Relaxed structures from a DFT study of interstitial F at the Σ5 (310)[001] symmetric tilt grain boundary in L12 Al3Sc

They can include metastable forms and reference structures, such as a clean host or a free molecule. Learned potentials proposed many of the starting structures, and made any amorphous part.

A bicrystal and its third vector (Al132FSc44), relaxed in r2SCAN:
177
Lattice="8.1732 0 0 4.0866 12.923 0.0117 0 0.0264 29.18" pbc="T T T"
Al 3.064 8.674 0.646
Al 7.151 8.675 0.647
Al 3.064 2.185 0.86
Al 7.151 2.185 0.862
Al 1.021 0.281 1.241
Al 5.108 0.281 1.241
Al 5.107 6.667 1.208
Al 9.195 6.667 1.208
Al 3.064 4.716 1.862
Al 7.151 4.716 1.862
Sc 7.151 11.261 1.941
Sc 11.238 11.26 1.942
Al 5.108 9.306 2.429
Al 9.194 9.306 2.429
Al 1.022 2.923 2.502
Al 5.107 2.923 2.502
Al 3.064 0.918 3.248
Al 7.151 0.917 3.248
Sc 3.064 7.356 3.214
Sc 7.151 7.354 3.216
Al 5.108 11.903 3.846
Al 9.194 11.903 3.846
Al 5.107 5.431 3.856
Al 9.195 5.431 3.856
Sc 3.064 3.519 4.533
Sc 7.151 3.519 4.533
Al 7.151 9.945 4.487
Al 11.238 9.945 4.488
Al 1.022 1.564 5.143
Al 5.107 1.564 5.144
Al 5.107 8.013 5.149
Al 9.195 8.013 5.149
Al 3.064 6.082 5.813
Al 7.151 6.081 5.816
Sc 7.151 12.543 5.78
Sc 11.238 12.543 5.779
Al 5.109 10.593 6.428
Al 9.193 10.593 6.428
Al 5.108 4.154 6.468
Al 9.194 4.154 6.468
Al 3.064 2.205 7.101
Al 7.151 2.205 7.1
Sc 3.064 8.651 7.114
Sc 7.151 8.652 7.109
Al 1.021 0.265 7.72
Al 5.108 0.265 7.72
Al 5.109 6.718 7.752
Al 9.193 6.718 7.752
Sc 3.064 4.787 8.42
Sc 7.151 4.787 8.42
Al 7.151 11.239 8.359
Al 11.238 11.241 8.361
Al 5.11 9.286 9.043
Al 9.192 9.286 9.043
Al 1.017 2.845 9.05
Al 5.111 2.845 9.05
Sc 3.064 0.892 9.658
Sc 7.151 0.889 9.657
Al 3.064 7.356 9.743
Al 7.151 7.349 9.773
Al 5.106 11.89 10.281
Al 9.196 11.89 10.281
Al 5.119 5.459 10.38
Al 9.183 5.459 10.38
Sc 7.151 9.959 10.907
Sc 11.238 9.952 10.903
Al 3.064 3.445 10.981
Al 7.151 3.441 11.009
Al 1.014 1.505 11.609
Al 5.115 1.505 11.609
Al 5.118 8.063 11.77
Al 9.184 8.063 11.77
Sc 3.064 6.049 12.349
Al 7.151 12.461 12.29
Al 11.238 12.472 12.304
Sc 7.151 5.965 12.491
Al 5.065 4.004 12.701
Al 9.237 4.004 12.702
Al 5.1 10.671 12.783
Al 9.202 10.671 12.783
Sc 3.065 2.146 13.645
Sc 7.151 2.212 13.726
Al 1.03 0.186 14.021
Al 5.099 0.186 14.021
Al 5.088 6.893 14.212
Al 9.214 6.893 14.212
Sc 3.064 8.971 14.155
Sc 7.151 9.034 14.158
Al 8.618 4.43 15.15
Al 5.682 4.43 15.15
Al 5.082 10.775 15.444
Al 9.22 10.775 15.444
F 3.064 2.797 15.682
Al 3.065 6.247 15.799
Al 7.151 6.586 15.848
Al 11.238 12.725 15.842
Al 7.151 12.579 15.85
Sc 1.042 1.761 16.486
Sc 5.086 1.761 16.486
Al 5.049 8.279 16.467
Al 9.253 8.279 16.467
Al 7.151 10.035 17.094
Al 11.238 10.096 17.118
Al 7.151 3.612 17.265
Al 3.064 3.779 17.29
Sc 5.127 5.63 17.815
Sc 9.175 5.63 17.815
Al 5.098 12.075 17.832
Al 9.204 12.075 17.832
Al 7.151 1.065 18.432
Al 3.064 1.064 18.451
Al 3.064 7.551 18.468
Al 7.151 7.553 18.511
Al 1.052 3.022 19.104
Al 5.076 3.022 19.104
Sc 5.105 9.469 19.145
Sc 9.197 9.469 19.145
Al 7.151 11.417 19.737
Al 3.064 5.009 19.806
Al 7.151 4.969 19.78
Al 11.238 11.414 19.759
Sc 1.018 0.426 20.392
Sc 5.11 0.426 20.392
Al 5.108 6.902 20.431
Al 9.194 6.902 20.431
Al 3.064 2.38 21.042
Al 7.151 2.38 21.036
Al 3.064 8.821 21.079
Al 7.151 8.835 21.088
Sc 5.112 4.323 21.73
Sc 9.189 4.323 21.73
Al 5.109 10.773 21.717
Al 9.193 10.773 21.717
Al 7.151 12.707 22.335
Al 11.238 12.712 22.34
Al 3.064 6.261 22.368
Al 7.151 6.262 22.364
Al 1.02 1.732 22.978
Al 5.109 1.732 22.978
Sc 5.106 8.194 23.036
Sc 9.196 8.193 23.036
Al 3.064 3.685 23.657
Al 7.151 3.687 23.659
Al 7.151 10.134 23.674
Al 11.238 10.135 23.673
Sc 5.109 12.086 24.28
Sc 9.193 12.086 24.28
Al 5.108 5.622 24.36
Al 9.194 5.622 24.36
Al 3.064 1.082 24.904
Al 7.151 1.081 24.907
Al 3.064 7.516 24.977
Al 7.151 7.515 24.976
Sc 1.021 3.022 25.52
Sc 5.107 3.022 25.52
Al 5.108 9.543 25.622
Al 9.194 9.543 25.622
Al 7.151 11.463 26.255
Al 11.238 11.462 26.253
Al 3.064 4.918 26.374
Al 7.151 4.919 26.374
Al 1.021 0.501 26.925
Al 5.108 0.501 26.925
Sc 5.107 6.961 26.982
Sc 9.194 6.961 26.982
Al 3.064 8.947 27.295
Al 7.151 8.947 27.295
Al 3.064 2.313 27.394
Al 7.151 2.313 27.397
Sc 5.108 10.75 28.402
Sc 9.194 10.75 28.402
Al 7.151 12.792 28.633
Al 11.238 12.792 28.633
Sc 5.108 4.042 28.752
Sc 9.194 4.042 28.752
Al 3.064 6.172 28.801
Al 7.151 6.172 28.802

A bicrystal and its third vector (Al66FSc22), relaxed in r2SCAN:
89
Lattice="4.0866 0 0 0 12.923 -0.0034 0.0002 -0.0076 29.2312" pbc="T T T"
Al 3.065 8.67 0.654
Al 3.065 2.176 0.863
Al 1.022 0.278 1.242
Al 1.022 6.663 1.213
Al 3.065 4.71 1.867
Sc 3.065 11.258 1.947
Al 1.022 9.303 2.435
Al 1.022 2.921 2.506
Sc 3.065 7.35 3.223
Al 3.065 0.916 3.253
Al 1.022 5.428 3.863
Al 1.022 11.9 3.852
Sc 3.065 3.519 4.541
Al 3.065 9.942 4.495
Al 1.022 1.563 5.149
Al 1.022 8.01 5.157
Al 3.065 6.08 5.824
Sc 3.065 12.543 5.785
Al 1.022 10.589 6.431
Al 1.022 4.155 6.477
Al 3.065 2.206 7.106
Sc 3.065 8.645 7.124
Al 1.022 0.263 7.722
Al 1.022 6.717 7.768
Sc 3.065 4.79 8.429
Al 3.065 11.236 8.362
Al 1.022 2.845 9.056
Al 1.022 9.286 9.05
Sc 3.065 0.886 9.654
Al 3.065 7.348 9.786
Al 1.022 11.885 10.281
Al 1.022 5.461 10.404
Sc 3.065 9.964 10.911
Al 3.065 3.439 10.988
Al 1.022 1.492 11.604
Al 1.022 8.074 11.761
Al 3.065 12.471 12.301
Sc 3.065 6.001 12.486
Al 1.022 3.965 12.683
Al 1.022 10.677 12.795
Sc 3.065 2.184 13.661
Al 1.022 0.175 14.033
Al 1.021 7.062 14.195
Sc 3.065 9.096 14.217
Al 1.023 4.61 15.124
Al 1.022 10.771 15.489
F 3.067 2.65 15.755
Al 3.065 6.364 15.787
Al 3.065 12.522 15.887
Sc 1.022 1.658 16.516
Al 1.022 8.258 16.529
Al 3.065 10.009 17.184
Al 3.065 3.701 17.315
Sc 1.022 5.571 17.855
Al 1.022 11.98 17.91
Al 3.065 0.993 18.497
Al 3.065 7.487 18.508
Al 1.022 2.942 19.123
Sc 1.022 9.379 19.22
Al 3.065 4.924 19.839
Al 3.065 11.335 19.803
Sc 1.022 0.348 20.45
Al 1.022 6.823 20.48
Al 3.065 2.301 21.078
Al 3.065 8.743 21.143
Sc 1.022 4.243 21.767
Al 1.022 10.693 21.778
Al 3.065 6.181 22.418
Al 3.065 12.631 22.393
Al 1.022 1.656 23.028
Sc 1.022 8.112 23.089
Al 3.065 3.607 23.705
Al 3.065 10.055 23.729
Sc 1.022 12.008 24.334
Al 1.022 5.542 24.409
Al 3.065 1.004 24.959
Al 3.065 7.436 25.031
Sc 1.022 2.946 25.572
Al 1.022 9.463 25.678
Al 3.065 11.383 26.309
Al 3.065 4.84 26.428
Al 1.022 0.425 26.979
Sc 1.022 6.879 27.033
Al 3.065 2.237 27.449
Al 3.065 8.866 27.353
Sc 1.022 10.673 28.46
Al 3.065 12.716 28.687
Sc 1.022 3.967 28.809
Al 3.065 6.097 28.855
